Relaxed structures: P-3m1 Ni2In3(01-11) on Fm-3m TiN(100)

1 cell of Ni2In3(01-11) on 3 of TiN(100), with [2-1-10] along [001]; the film is strained by −2.1% and −3.3% in the plane and +2.6% along its normal. The learned potential PET-MAD placed the film on the substrate, for up to three pairs of terminations. DFT then relaxed up to 6 Å on each side of the interface, with the rest of the substrate held and the rest of the film rigid, and the same atoms of each slab alone.

The strained slab of P-3m1 Ni2In3(01-11) alone (12 In and 8 Ni atoms), relaxed in r2SCAN+rVV10:
20
Lattice="2.9929 2.9929 0 -5.9858 2.9929 0 0 0 25.6" pbc="T T F"
In -1.747 1.746 7.184
Ni -1.34 4.327 7.663
In -3.859 3.854 7.801
Ni -0.182 0.179 8.704
In 0.19 2.802 9.114
In -1.701 4.698 10.219
Ni -4.317 4.323 10.613
In -0.775 0.777 11.213
Ni -0.233 3.223 11.878
In -2.864 2.863 12.225
In 1.259 1.732 13.377
Ni -1.371 1.37 13.72
In -0.826 3.816 14.371
Ni -3.28 3.28 14.982
In -2.902 5.892 15.37
In -1.805 1.805 16.481
Ni -1.433 4.43 16.897
In -3.748 3.75 17.804
Ni -0.29 0.295 17.925
In 0.139 2.855 18.45
